Relaxed point defects in ZrTl2O3 (Pnma)

Each is one defect in a periodic cell, named by the atoms that it adds and removes. Nearby atoms may have rearranged, and its site needn't be the most stable one. Unless it was free, the lattice is the bulk crystal's, which may come from another functional.

Zr in place of one O atom (O35Tl24Zr13, charge +6), loosely relaxed in r2SCAN:
72
Lattice="0 0 -10.1335 0 -11.8936 0 -13.1885 0 0" pbc="T T T"
O -0.693 -11.148 -10.112
O -12.264 -9.001 -10.025
Zr -11.814 -6.917 -9.783
O -12.326 -4.86 -9.791
Zr -11.753 -2.953 -9.709
Zr -11.98 -10.901 -9.494
O -3.253 -1.107 -9.53
O -2.58 -8.964 -9.088
O -2.568 -4.792 -9.125
Tl -5.128 -8.894 -8.838
Tl -5.109 -4.957 -8.834
Tl -5.555 -1.008 -8.818
O -11.051 -7.002 -7.996
O -11.351 -2.631 -7.896
Tl -8.639 -6.967 -7.698
O -11.645 -11.003 -7.645
Tl -9 -11.013 -7.604
Tl -8.808 -2.893 -7.55
Tl -2.336 -2.786 -7.564
Tl -2.336 -10.99 -7.508
Tl -2.107 -6.899 -7.479
O -4.726 -11.002 -7.361
O -4.501 -6.927 -7.282
O -4.712 -2.895 -7.335
Tl -11.791 -5.027 -6.409
Tl -11.796 -8.752 -6.246
O -9.298 -9.228 -6.087
O -9.324 -4.722 -6.08
Tl -11.806 -1.057 -6.092
O -9.262 -0.914 -5.841
Zr -5.346 -10.929 -5.498
O -5.971 -8.961 -5.506
Zr -5.334 -6.952 -5.522
O -5.964 -4.941 -5.493
Zr -5.357 -2.957 -5.485
O -6.092 -0.991 -5.476
O -7.459 -6.961 -4.915
Zr -7.953 -8.952 -4.702
Zr -7.942 -4.964 -4.722
Zr -7.937 -0.987 -4.451
O -7.306 -2.967 -4.369
O -7.266 -10.917 -4.279
O -3.869 -10.883 -4.238
O -3.906 -2.985 -4.186
O -3.991 -6.951 -4.073
Tl -1.546 -10.753 -3.902
Tl -1.563 -3.085 -3.922
Tl -1.49 -6.943 -3.697
Tl -12.411 -1.008 -2.976
O -8.681 -8.803 -2.844
O -8.546 -5.114 -2.827
Tl -11.069 -8.749 -2.667
Tl -10.883 -4.815 -2.559
Tl -4.491 -0.971 -2.607
Tl -4.476 -8.929 -2.541
Tl -4.392 -4.999 -2.539
O -8.773 -1 -2.467
O -2.056 -0.939 -2.367
O -2.123 -9.045 -2.105
O -2.064 -4.813 -2.133
Tl -7.368 -10.394 -1.595
Tl -7.1 -3.615 -1.61
Tl -8.042 -6.961 -1.248
O -10.546 -6.85 -1.129
O -9.942 -3.049 -0.561
Zr -9.125 -1.312 -0.63
Zr -1.708 -0.999 -0.466
Zr -1.286 -8.922 -0.35
O -0.703 -6.91 -0.253
Zr -1.242 -4.866 -0.349
O -0.513 -2.658 -0.228
O -10.938 -0.591 -0.201

Zr in place of one O atom (O35Tl24Zr13, charge -2), loosely relaxed in r2SCAN:
72
Lattice="0 0 -10.1335 0 -11.8936 0 -13.1885 0 0" pbc="T T T"
O -12.297 -4.89 -10.064
O -0.719 -2.892 -10.102
O -12.327 -8.886 -9.904
Zr -11.803 -10.856 -9.836
Zr -11.807 -2.932 -9.803
Zr -11.735 -6.898 -9.735
O -2.693 -0.929 -9.124
O -2.569 -8.9 -8.88
O -2.512 -4.927 -8.791
Tl -5.048 -8.864 -8.659
Tl -5.1 -0.995 -8.739
Tl -4.974 -4.966 -8.626
O -10.707 -10.734 -8.27
O -11.087 -2.997 -8.019
O -11.069 -6.8 -7.909
Tl -8.686 -6.936 -7.696
Tl -8.696 -2.921 -7.701
Tl -8.451 -10.941 -7.645
Tl -2.094 -10.934 -7.393
Tl -1.961 -6.924 -7.255
Tl -2.017 -2.86 -7.342
O -4.504 -10.891 -7.22
O -4.434 -2.955 -7.193
O -4.374 -6.925 -7.101
Tl -12.382 -0.784 -7.061
Tl -11.659 -9.073 -6.446
Tl -11.703 -4.849 -6.369
O -9.208 -8.881 -6.136
O -9.099 -1.096 -6.141
O -9.264 -4.896 -6.031
O -5.891 -4.951 -5.472
O -5.92 -0.999 -5.494
Zr -5.306 -10.898 -5.424
O -5.894 -8.913 -5.423
Zr -5.269 -6.939 -5.353
Zr -5.258 -2.967 -5.402
Zr -7.915 -4.946 -4.65
Zr -7.905 -1.004 -4.662
O -7.331 -10.911 -4.631
Zr -7.972 -8.923 -4.644
O -7.315 -6.936 -4.602
O -7.247 -2.976 -4.493
Tl -12.233 -0.936 -4.136
O -3.976 -10.912 -4.012
O -3.924 -2.927 -4.008
O -3.982 -6.938 -3.898
Tl -1.347 -3.249 -3.911
Tl -1.498 -10.8 -3.674
Tl -1.468 -6.895 -3.521
Tl -11.376 -9.548 -2.942
O -8.888 -8.94 -2.932
O -8.705 -4.975 -2.85
O -8.707 -1.035 -2.802
Tl -11.043 -5.421 -2.723
Tl -4.512 -4.905 -2.386
Tl -4.478 -1.001 -2.402
Tl -4.552 -8.956 -2.342
O -2.141 -0.944 -2.101
O -2.181 -8.862 -1.944
O -2.208 -4.954 -1.873
Zr -10.453 -1.007 -1.896
Tl -7.947 -7.098 -1.365
Tl -7.76 -3.248 -1.378
O -10.282 -2.794 -0.971
Tl -8.697 -10.319 -0.806
O -10.263 -6.816 -0.83
O -12.148 -0.939 -0.477
Zr -1.307 -0.939 -0.364
Zr -1.29 -8.872 -0.207
Zr -1.287 -4.911 -0.174
O -0.722 -10.877 -0.082
O -0.706 -6.889 -0.065

Zr in place of one O atom (O35Tl24Zr13, charge +3, atomic moments summing to 0.4 μB), loosely relaxed in r2SCAN:
72
Lattice="0 0 -10.1335 0 -11.8936 0 -13.1885 0 0" pbc="T T T"
O -0.824 -10.93 -10.054
O -12.355 -8.96 -9.95
Zr -11.78 -6.953 -9.874
Zr -11.806 -2.988 -9.871
Zr -11.99 -10.89 -9.597
O -2.721 -8.833 -9.053
O -2.652 -4.929 -9.119
O -2.805 -1.066 -9.123
Tl -5.154 -4.959 -8.756
Tl -5.244 -1.023 -8.768
Tl -5.188 -8.806 -8.742
O -10.991 -6.882 -8.092
O -11.205 -2.965 -8.052
O -11.237 -10.875 -7.848
Tl -8.635 -6.889 -7.52
Tl -2.116 -6.881 -7.454
Tl -2.241 -3.041 -7.464
Tl -8.806 -2.868 -7.468
Tl -8.805 -10.971 -7.439
Tl -2.279 -10.833 -7.446
O -4.645 -10.881 -7.323
O -4.5 -6.868 -7.211
O -4.588 -2.975 -7.236
Tl -12.741 -1.058 -7.176
Tl -11.747 -4.981 -6.468
Tl -11.704 -8.782 -6.32
O -9.283 -8.933 -5.903
O -9.31 -4.841 -5.861
O -9.307 -1.029 -5.689
Zr -5.303 -10.881 -5.473
O -5.911 -8.887 -5.454
O -5.984 -0.983 -5.477
Zr -5.279 -6.895 -5.412
O -5.934 -4.908 -5.417
Zr -5.282 -2.946 -5.398
Zr -7.874 -8.89 -4.565
O -7.299 -6.905 -4.551
O -7.256 -10.88 -4.501
Zr -7.899 -4.919 -4.53
Tl -11.496 -1.117 -4.539
Zr -7.837 -0.961 -4.439
O -7.234 -2.935 -4.285
O -3.873 -10.893 -4.157
O -3.865 -2.914 -4.073
O -3.908 -6.914 -4.024
Tl -1.467 -10.907 -3.684
Tl -1.46 -6.948 -3.679
Tl -1.461 -2.928 -3.686
Tl -11.024 -5.225 -2.817
O -8.499 -8.949 -2.67
O -8.632 -5.023 -2.687
Tl -4.456 -8.918 -2.484
Tl -4.503 -0.94 -2.49
O -8.567 -0.73 -2.519
Tl -4.439 -4.935 -2.435
Tl -10.757 -9.369 -2.309
O -2.095 -8.966 -2.081
O -2.059 -4.898 -2.134
O -2.168 -0.962 -2.087
Zr -10.367 -0.955 -1.76
Tl -7.558 -3.293 -1.29
Tl -7.391 -10.615 -1.182
O -10.542 -7.188 -1.248
Tl -8.008 -6.951 -1.215
O -10.218 -2.734 -1.013
O -12.062 -0.87 -0.479
Zr -1.286 -4.932 -0.352
Zr -1.357 -8.896 -0.278
Zr -1.417 -0.991 -0.3
O -0.705 -6.92 -0.155
O -12.224 -4.93 -0.092
O -0.67 -2.911 -0.079

Zr in place of one O atom (O35Tl24Zr13, charge +1, atomic moments summing to 0.4 μB), loosely relaxed in r2SCAN:
72
Lattice="0 0 -10.1335 0 -11.8936 0 -13.1885 0 0" pbc="T T T"
O -12.312 -8.94 -10.001
O -12.28 -4.915 -10.047
Zr -11.871 -10.896 -9.786
Zr -11.822 -2.954 -9.798
Zr -11.762 -6.935 -9.743
O -2.766 -0.998 -9.154
O -2.639 -4.936 -9.059
O -2.659 -8.892 -9.041
Tl -5.209 -0.992 -8.776
Tl -5.154 -8.861 -8.749
Tl -5.127 -4.962 -8.733
O -11.015 -10.883 -8.072
O -11.14 -2.98 -7.992
O -11.082 -6.925 -7.908
Tl -8.68 -11.003 -7.493
Tl -2.215 -10.877 -7.472
Tl -8.703 -6.921 -7.537
Tl -2.191 -2.962 -7.471
Tl -8.784 -2.871 -7.482
Tl -2.097 -6.915 -7.449
O -4.594 -10.896 -7.282
O -4.485 -6.892 -7.205
O -4.558 -2.968 -7.242
Tl -12.62 -0.944 -7.234
Tl -11.745 -4.916 -6.361
Tl -11.69 -8.988 -6.336
O -9.253 -8.955 -5.967
O -9.296 -4.876 -5.897
O -9.254 -1.012 -5.759
O -5.953 -0.992 -5.454
Zr -5.296 -10.891 -5.444
O -5.901 -8.904 -5.43
Zr -5.282 -6.917 -5.412
O -5.93 -4.929 -5.445
Zr -5.277 -2.962 -5.41
Zr -7.907 -8.914 -4.565
O -7.303 -6.925 -4.564
Zr -7.899 -4.936 -4.552
Tl -11.532 -0.797 -4.561
O -7.264 -10.892 -4.502
Zr -7.844 -0.975 -4.453
O -7.233 -2.958 -4.346
O -3.894 -10.907 -4.101
O -3.863 -2.955 -4.087
O -3.92 -6.9 -4.023
Tl -1.455 -10.876 -3.673
Tl -1.451 -6.946 -3.664
Tl -1.414 -2.946 -3.684
O -8.684 -8.918 -2.753
Tl -11.012 -5.257 -2.67
O -8.625 -5.01 -2.712
Tl -11.077 -9.186 -2.624
Tl -4.486 -0.968 -2.463
O -8.566 -0.879 -2.535
Tl -4.496 -8.926 -2.438
Tl -4.427 -4.934 -2.439
O -2.097 -8.912 -2.082
O -2.051 -4.931 -2.102
O -2.117 -0.979 -2.124
Zr -10.43 -1.033 -1.863
Tl -7.955 -6.988 -1.254
Tl -7.653 -3.28 -1.258
Tl -8.157 -10.555 -0.96
O -10.364 -6.96 -0.934
O -10.255 -2.794 -0.941
O -12.123 -0.933 -0.584
Zr -1.307 -8.898 -0.297
Zr -1.279 -4.94 -0.309
Zr -1.352 -0.976 -0.336
O -0.752 -10.912 -0.074
O -0.697 -6.921 -0.128
O -0.703 -2.924 -0.082

Zr in place of one O atom (O35Tl24Zr13, charge +5, atomic moments summing to 0.5 μB), loosely relaxed in r2SCAN:
72
Lattice="0 0 -10.1335 0 -11.8936 0 -13.1885 0 0" pbc="T T T"
O -12.223 -4.911 -10.119
O -0.827 -10.963 -9.97
O -12.408 -8.941 -9.792
Zr -11.803 -6.941 -9.811
Zr -11.784 -2.966 -9.794
Zr -12.039 -10.871 -9.487
O -2.902 -1.095 -9.246
O -2.701 -8.815 -9.072
O -2.575 -4.906 -9.129
Tl -5.176 -8.821 -8.757
Tl -5.087 -4.931 -8.781
Tl -5.302 -1.021 -8.722
O -11.043 -6.888 -8.023
O -11.183 -2.793 -7.986
O -11.471 -11.096 -7.701
Tl -8.808 -10.832 -7.731
Tl -8.638 -3.044 -7.71
Tl -8.64 -6.899 -7.62
Tl -2.241 -10.88 -7.455
Tl -2.105 -6.865 -7.46
Tl -2.165 -2.934 -7.496
O -4.616 -10.871 -7.305
O -4.491 -6.865 -7.228
O -4.536 -2.986 -7.21
Tl -11.738 -4.987 -6.416
Tl -11.567 -1.158 -6.299
Tl -11.701 -8.74 -6.233
O -9.16 -0.969 -6.178
O -9.265 -9.013 -6.043
O -9.297 -4.842 -5.989
Zr -5.282 -10.874 -5.474
O -5.919 -8.901 -5.48
O -5.951 -0.974 -5.526
Zr -5.283 -6.905 -5.445
O -5.913 -4.912 -5.394
Zr -5.273 -2.951 -5.412
Zr -7.9 -8.905 -4.662
O -7.352 -6.919 -4.698
Zr -7.905 -0.96 -4.701
Zr -7.921 -4.925 -4.624
O -7.258 -10.898 -4.52
O -7.296 -2.915 -4.447
O -3.867 -10.846 -4.115
O -3.925 -6.939 -4.023
O -3.882 -2.937 -4.021
Tl -1.61 -10.814 -3.719
Tl -1.471 -6.932 -3.69
Tl -1.618 -2.991 -3.716
Tl -12.631 -0.984 -3.579
O -8.871 -0.788 -2.88
O -8.531 -8.919 -2.759
Tl -11.013 -5.287 -2.762
O -8.635 -5.026 -2.768
Tl -4.481 -8.85 -2.458
Tl -4.486 -5 -2.414
Tl -4.505 -0.947 -2.448
O -2.063 -4.769 -2.175
O -2.113 -0.942 -2.155
O -2.089 -9.091 -2.107
Tl -10.589 -9.452 -2.004
Zr -10.346 -0.932 -1.651
Tl -7.255 -10.699 -1.493
Tl -7.529 -3.27 -1.458
Tl -7.93 -6.942 -1.276
O -10.51 -7.267 -1.136
O -10.184 -2.705 -0.925
Zr -1.253 -4.9 -0.379
Zr -1.353 -8.891 -0.283
O -0.702 -6.91 -0.277
Zr -1.463 -0.99 -0.328
O -12.003 -0.842 -0.291
O -0.627 -2.862 -0.074

Zr in place of one O atom (O35Tl24Zr13, charge -1, atomic moments summing to 0.3 μB), loosely relaxed in r2SCAN:
72
Lattice="0 0 -10.1335 0 -11.8936 0 -13.1885 0 0" pbc="T T T"
O -12.315 -8.904 -9.967
O -12.305 -4.9 -9.989
Zr -11.803 -10.877 -9.906
Zr -11.81 -2.933 -9.826
Zr -11.733 -6.916 -9.71
O -2.703 -0.958 -9.101
O -2.603 -8.914 -8.971
O -2.567 -4.912 -8.893
Tl -5.099 -8.872 -8.675
Tl -5.143 -0.986 -8.724
Tl -5.052 -4.965 -8.647
O -10.916 -10.901 -8.206
O -11.071 -2.953 -8.041
O -11.091 -6.89 -7.874
Tl -8.7 -6.979 -7.697
Tl -8.606 -11.015 -7.603
Tl -8.733 -2.834 -7.581
Tl -2.132 -10.891 -7.431
Tl -2.11 -2.905 -7.372
Tl -2.011 -6.94 -7.348
O -4.525 -10.904 -7.207
O -4.499 -2.952 -7.19
Tl -12.534 -0.912 -7.247
O -4.415 -6.918 -7.132
Tl -11.691 -9.106 -6.377
Tl -11.708 -4.87 -6.381
O -9.211 -8.976 -6.126
O -9.275 -4.86 -6.051
O -9.236 -1.014 -5.856
O -5.905 -4.945 -5.453
Zr -5.284 -10.897 -5.392
O -5.886 -8.918 -5.406
Zr -5.285 -6.934 -5.371
Zr -5.269 -2.973 -5.378
O -5.918 -0.996 -5.419
O -7.342 -6.938 -4.667
Zr -7.936 -4.947 -4.657
Zr -7.96 -8.931 -4.64
O -7.287 -10.9 -4.547
Zr -7.872 -0.988 -4.514
Tl -11.537 -0.582 -4.548
O -7.255 -2.98 -4.447
O -3.92 -10.91 -4.007
O -3.897 -2.963 -4.012
O -3.993 -6.919 -3.916
Tl -1.456 -10.874 -3.615
Tl -1.472 -6.912 -3.575
Tl -1.394 -2.99 -3.617
Tl -11.287 -9.262 -2.904
O -8.837 -8.878 -2.899
O -8.723 -5.028 -2.857
Tl -11.065 -5.497 -2.718
O -8.563 -1.012 -2.614
Tl -4.516 -8.939 -2.353
Tl -4.488 -4.93 -2.369
Tl -4.502 -0.99 -2.399
O -2.126 -0.981 -2.092
O -2.107 -8.883 -2.032
O -2.122 -4.941 -1.979
Zr -10.416 -1.036 -1.919
Tl -7.915 -7.058 -1.342
Tl -7.784 -3.36 -1.312
O -10.275 -2.814 -0.984
Tl -8.7 -10.293 -0.809
O -10.236 -6.825 -0.773
O -12.156 -0.947 -0.652
Zr -1.277 -8.881 -0.258
Zr -1.31 -0.958 -0.325
Zr -1.279 -4.929 -0.219
O -0.713 -10.892 -0.116
O -0.708 -6.903 -0.077
O -0.712 -2.914 -0.068

Zr in place of one Tl atom (O36Tl23Zr13, charge +3), loosely relaxed in r2SCAN:
72
Lattice="0 0 -10.1335 0 -11.8936 0 -13.1885 0 0" pbc="T T T"
Zr -11.83 -10.903 -9.885
Zr -11.838 -6.958 -9.77
O -12.389 -4.957 -9.807
Zr -11.837 -2.956 -9.772
O -12.467 -8.961 -9.597
O -12.466 -0.953 -9.597
O -2.676 -8.951 -9.16
O -2.671 -0.968 -9.156
O -2.617 -4.959 -9.097
Tl -5.079 -8.918 -8.771
Tl -5.074 -0.996 -8.772
Tl -5.063 -4.956 -8.703
O -10.574 -10.902 -8.251
O -11.127 -6.915 -7.91
O -11.127 -2.998 -7.913
Tl -8.752 -6.923 -7.765
Tl -8.751 -2.991 -7.767
Tl -2.022 -10.901 -7.574
Tl -2.088 -6.945 -7.531
Tl -2.085 -2.971 -7.53
O -4.368 -10.9 -7.213
O -4.448 -6.984 -7.135
O -4.443 -2.924 -7.134
Zr -9.247 -10.907 -6.831
Tl -12.208 -8.672 -6.602
Tl -12.213 -1.238 -6.612
Tl -11.758 -4.954 -6.427
O -9.239 -4.955 -6.33
O -9.564 -9.264 -5.837
O -9.561 -0.658 -5.84
O -7.462 -10.904 -5.628
Zr -5.139 -10.902 -5.441
Zr -5.256 -6.942 -5.361
Zr -5.254 -2.97 -5.36
O -5.889 -4.956 -5.239
O -5.806 -8.967 -5.041
O -7.492 -6.989 -5.016
O -7.49 -2.925 -5.017
O -5.804 -0.945 -5.041
Zr -7.983 -4.956 -4.819
Zr -7.866 -8.932 -4.679
Zr -7.865 -0.983 -4.68
O -3.808 -10.899 -4.052
O -3.939 -6.905 -3.961
O -3.94 -3.01 -3.958
Tl -1.387 -10.904 -3.675
Tl -1.475 -6.923 -3.697
Tl -1.476 -2.993 -3.697
O -8.743 -4.953 -3.025
O -8.423 -9.113 -2.87
O -8.424 -0.808 -2.871
Tl -10.991 -8.864 -2.764
Tl -10.991 -1.051 -2.767
Tl -11.128 -4.957 -2.583
Tl -4.449 -8.96 -2.387
Tl -4.45 -0.952 -2.387
Tl -4.479 -4.959 -2.345
O -2.065 -8.898 -2.202
O -2.084 -4.96 -2.167
O -2.066 -1.018 -2.201
Tl -8.013 -6.88 -1.382
Tl -8.013 -3.032 -1.379
O -10.668 -10.903 -1.279
Tl -8.156 -10.907 -1.085
O -10.455 -7.03 -0.996
O -10.455 -2.884 -0.998
O -0.621 -10.904 -0.54
Zr -1.306 -8.928 -0.403
O -0.651 -6.957 -0.412
Zr -1.278 -4.958 -0.39
O -0.65 -2.958 -0.414
Zr -1.305 -0.987 -0.402

Zr in place of one Tl atom (O36Tl23Zr13, charge +2, atomic moments summing to 0.4 μB), loosely relaxed in r2SCAN:
72
Lattice="0 0 -10.1335 0 -11.8936 0 -13.1885 0 0" pbc="T T T"
Zr -11.845 -10.904 -9.845
Zr -11.845 -6.95 -9.761
O -12.416 -4.957 -9.787
Zr -11.845 -2.964 -9.761
O -12.473 -8.952 -9.604
O -12.474 -0.962 -9.602
O -2.662 -8.961 -9.162
O -2.658 -0.961 -9.157
O -2.621 -4.96 -9.11
Tl -5.104 -8.922 -8.797
Tl -5.102 -0.99 -8.796
Tl -5.066 -4.955 -8.729
O -10.805 -10.899 -8.063
O -11.103 -6.917 -7.926
O -11.104 -2.998 -7.925
Tl -8.713 -6.895 -7.771
Tl -8.714 -3.023 -7.772
Tl -2.072 -10.905 -7.554
Tl -2.081 -6.96 -7.54
Tl -2.08 -2.959 -7.537
O -4.428 -10.901 -7.229
O -4.448 -6.977 -7.178
O -4.447 -2.929 -7.176
Zr -9.265 -10.902 -6.845
Tl -12.087 -8.696 -6.54
Tl -12.086 -1.216 -6.54
Tl -11.743 -4.958 -6.432
O -9.277 -4.959 -6.224
O -9.414 -9.083 -6.017
O -9.417 -0.826 -6.012
Zr -5.204 -10.903 -5.451
Zr -5.237 -6.938 -5.39
Zr -5.237 -2.974 -5.389
O -7.518 -10.904 -5.349
O -5.849 -4.956 -5.258
O -5.815 -8.948 -5.099
O -5.815 -0.964 -5.097
O -7.427 -6.96 -4.999
O -7.429 -2.953 -5.002
Zr -7.963 -4.957 -4.789
Zr -7.883 -8.908 -4.683
Zr -7.884 -1.006 -4.681
O -3.856 -10.901 -4.073
O -3.918 -6.921 -3.982
O -3.919 -2.991 -3.981
Tl -1.413 -10.906 -3.702
Tl -1.46 -6.928 -3.697
Tl -1.461 -2.986 -3.697
O -8.723 -4.96 -2.982
O -8.534 -9.001 -2.871
O -8.533 -0.916 -2.868
Tl -11.016 -8.877 -2.714
Tl -11.016 -1.038 -2.715
Tl -11.11 -4.957 -2.589
Tl -4.46 -8.947 -2.415
Tl -4.477 -4.957 -2.386
Tl -4.461 -0.965 -2.416
O -2.076 -8.915 -2.21
O -2.087 -4.959 -2.183
O -2.078 -1.002 -2.208
Tl -8.018 -6.891 -1.364
Tl -8.019 -3.023 -1.362
O -10.608 -10.903 -1.176
Tl -8.089 -10.904 -1.134
O -10.475 -7.004 -1.002
O -10.474 -2.905 -1.001
O -0.618 -10.905 -0.534
Zr -1.304 -8.932 -0.411
O -0.664 -6.957 -0.419
Zr -1.285 -4.958 -0.398
O -0.664 -2.959 -0.419
Zr -1.304 -0.984 -0.41

Tl in place of one O atom (O35Tl25Zr12, charge +1), loosely relaxed in r2SCAN:
72
Lattice="0 0 -10.1335 0 -11.8936 0 -13.1885 0 0" pbc="T T T"
Zr -11.818 -6.921 -9.863
Zr -11.908 -10.83 -9.842
O -12.448 -4.955 -9.66
O -12.5 -8.892 -9.626
Zr -11.869 -2.943 -9.599
O -12.465 -0.902 -9.585
O -2.627 -8.889 -9.17
O -2.603 -4.953 -9.153
O -2.611 -0.904 -9.146
Tl -5.074 -4.944 -8.8
Tl -5.098 -0.897 -8.763
Tl -5.096 -8.895 -8.72
O -10.79 -6.997 -8.177
Tl -8.742 -10.852 -7.864
Tl -8.446 -6.901 -7.782
O -11.142 -2.966 -7.769
Tl -8.714 -2.95 -7.736
Tl -2.025 -10.845 -7.535
Tl -2.048 -6.916 -7.544
Tl -2.079 -2.932 -7.547
O -4.455 -2.931 -7.314
O -4.352 -10.855 -7.224
O -4.4 -6.885 -7.249
Tl -11.738 -0.164 -6.841
Tl -11.574 -8.811 -6.627
Tl -11.697 -5.371 -6.581
O -9.154 -8.944 -6.252
O -9.255 -4.992 -6.181
O -9.331 -0.823 -6.147
O -5.928 -0.931 -5.58
Zr -5.239 -10.867 -5.459
O -5.873 -8.884 -5.539
Zr -5.261 -6.887 -5.475
O -5.909 -4.909 -5.512
Zr -5.302 -2.918 -5.539
Tl -11.397 -2.6 -5.217
Zr -7.903 -8.894 -4.761
O -7.387 -2.911 -4.816
Zr -7.956 -0.912 -4.757
O -7.31 -6.906 -4.673
Zr -7.948 -4.919 -4.742
O -7.257 -10.858 -4.567
O -3.969 -2.902 -4.128
O -3.952 -10.888 -4.023
O -3.961 -6.878 -4.044
Tl -1.486 -10.878 -3.687
Tl -1.498 -6.887 -3.696
Tl -1.541 -2.916 -3.716
O -8.824 -8.882 -3.017
O -8.782 -4.869 -2.954
O -8.785 -0.977 -2.964
Tl -11.175 -8.883 -2.8
Tl -11.145 -4.813 -2.556
Tl -4.552 -8.87 -2.458
Tl -4.522 -4.872 -2.488
Tl -4.54 -0.98 -2.465
Tl -11.101 -0.973 -2.427
O -2.19 -8.875 -2.21
O -2.138 -4.846 -2.199
O -2.165 -1.014 -2.18
Tl -8.029 -10.825 -1.546
Tl -8.12 -6.914 -1.522
Tl -8.016 -2.928 -1.425
O -10.601 -6.943 -1.218
O -10.544 -10.806 -1.016
O -10.461 -2.9 -0.792
O -0.617 -10.86 -0.598
O -0.653 -6.91 -0.555
Zr -1.326 -8.868 -0.454
Zr -1.284 -4.918 -0.428
O -0.648 -2.925 -0.374
Zr -1.301 -0.962 -0.42

Tl in place of one O atom (O35Tl25Zr12, charge +3), loosely relaxed in r2SCAN:
72
Lattice="0 0 -10.1335 0 -11.8936 0 -13.1885 0 0" pbc="T T T"
Zr -11.961 -10.905 -9.925
O -12.461 -4.958 -9.694
Zr -11.882 -6.955 -9.644
Zr -11.88 -2.96 -9.648
O -12.512 -8.995 -9.51
O -12.51 -0.922 -9.511
O -2.66 -8.939 -9.163
O -2.607 -4.958 -9.157
O -2.655 -0.983 -9.157
Tl -4.991 -8.676 -8.884
Tl -4.984 -1.242 -8.881
Tl -5.092 -4.954 -8.83
Tl -7.07 -10.914 -8.461
O -11.143 -6.908 -7.797
O -11.135 -3.007 -7.804
Tl -8.738 -6.955 -7.628
Tl -8.733 -2.967 -7.632
Tl -2.251 -10.904 -7.512
Tl -2.045 -6.88 -7.529
Tl -2.038 -3.04 -7.524
O -4.694 -10.905 -7.412
Tl -10.064 -10.901 -7.289
O -4.429 -6.946 -7.312
O -4.421 -2.962 -7.304
Tl -11.734 -4.955 -6.314
Tl -12.059 -8.464 -6.184
Tl -12.051 -1.452 -6.19
O -9.293 -4.961 -6.1
O -9.458 -9.118 -5.964
O -9.457 -0.794 -5.967
O -5.988 -8.936 -5.616
O -5.989 -0.978 -5.619
Zr -5.314 -10.903 -5.5
Zr -5.337 -6.948 -5.532
O -5.945 -4.956 -5.533
Zr -5.337 -2.964 -5.528
Zr -7.967 -8.955 -4.684
O -7.388 -6.965 -4.731
Zr -7.963 -4.958 -4.678
O -7.39 -2.95 -4.729
Zr -7.969 -0.96 -4.686
O -7.265 -10.904 -4.544
O -3.897 -10.9 -4.2
O -4.028 -6.965 -4.116
O -4.033 -2.945 -4.106
Tl -1.459 -10.907 -3.686
Tl -1.556 -6.931 -3.74
Tl -1.56 -2.982 -3.738
O -8.699 -8.943 -2.855
O -8.751 -4.961 -2.87
O -8.703 -0.974 -2.858
Tl -11.07 -8.772 -2.642
Tl -11.074 -1.141 -2.645
Tl -4.557 -8.941 -2.536
Tl -11.107 -4.959 -2.47
Tl -4.546 -4.959 -2.497
Tl -4.562 -0.967 -2.532
O -2.19 -8.879 -2.19
O -2.138 -4.958 -2.212
O -2.197 -1.039 -2.185
Tl -8.102 -10.906 -1.492
Tl -8.02 -6.918 -1.345
Tl -8.019 -2.996 -1.348
O -10.647 -10.904 -1.15
O -10.504 -7.017 -0.852
O -10.503 -2.898 -0.859
O -0.608 -10.906 -0.681
Zr -1.334 -8.907 -0.441
O -0.657 -6.968 -0.429
Zr -1.285 -4.958 -0.441
O -0.656 -2.948 -0.432
Zr -1.334 -1.011 -0.44

Tl in place of one O atom (O35Tl25Zr12, charge -1), loosely relaxed in r2SCAN:
72
Lattice="0 0 -10.1335 0 -11.8936 0 -13.1885 0 0" pbc="T T T"
Zr -11.74 -2.985 -10.079
Zr -11.858 -10.941 -9.872
O -12.394 -4.945 -9.855
Zr -11.803 -6.956 -9.776
O -12.401 -8.976 -9.696
O -12.415 -1.027 -9.743
O -2.496 -4.936 -8.964
O -2.517 -8.958 -8.872
O -2.519 -1.071 -8.943
Tl -4.964 -4.966 -8.664
Tl -5.005 -8.986 -8.647
O -10.483 -3 -8.58
Tl -4.995 -1.032 -8.63
O -10.923 -6.773 -8.046
Tl -8.888 -11.004 -7.882
Tl -8.242 -3.015 -7.947
Tl -8.592 -6.993 -7.823
Tl -1.946 -10.976 -7.319
Tl -1.971 -6.927 -7.315
Tl -1.937 -3.016 -7.32
O -4.374 -6.974 -7.182
O -4.316 -10.945 -7.141
O -4.336 -3.019 -7.136
Tl -11.504 -4.541 -6.769
Tl -11.589 -1.332 -6.761
Tl -11.733 -10.218 -6.45
O -9.084 -4.872 -6.35
O -9.128 -1.188 -6.358
O -9.381 -8.973 -6.19
O -5.936 -8.968 -5.562
Tl -11.617 -7.413 -5.635
O -5.87 -4.997 -5.475
O -5.871 -1.037 -5.507
Zr -5.282 -10.934 -5.425
Zr -5.294 -6.995 -5.443
Zr -5.239 -3.016 -5.386
Zr -8.003 -8.977 -4.816
O -7.366 -6.985 -4.757
Zr -7.943 -4.98 -4.795
Zr -7.944 -1.052 -4.834
O -7.351 -10.952 -4.738
O -7.273 -3.012 -4.578
O -4.034 -7.027 -3.97
O -4.056 -10.906 -3.928
O -3.973 -3.007 -3.922
Tl -1.568 -10.899 -3.52
Tl -1.592 -7.027 -3.545
Tl -1.505 -2.997 -3.512
O -8.918 -5.03 -3.087
O -8.895 -0.979 -3.117
O -8.8 -8.979 -3.02
Tl -11.273 -0.832 -3.007
Tl -11.301 -5.157 -2.875
Tl -11.199 -8.979 -2.692
Tl -4.596 -5.017 -2.384
Tl -4.632 -1.019 -2.36
Tl -4.642 -8.956 -2.342
O -2.227 -5.058 -2.065
O -2.274 -8.929 -1.963
O -2.277 -0.984 -2.032
Tl -8.099 -10.982 -1.577
Tl -8.144 -6.956 -1.563
Tl -8.3 -2.993 -1.648
O -10.76 -2.934 -1.594
O -10.536 -10.939 -1.087
O -10.556 -7.025 -1.117
O -0.686 -2.988 -0.534
O -0.687 -10.934 -0.382
O -0.688 -6.972 -0.293
Zr -1.282 -4.975 -0.334
Zr -1.319 -1.036 -0.314
Zr -1.313 -8.94 -0.246
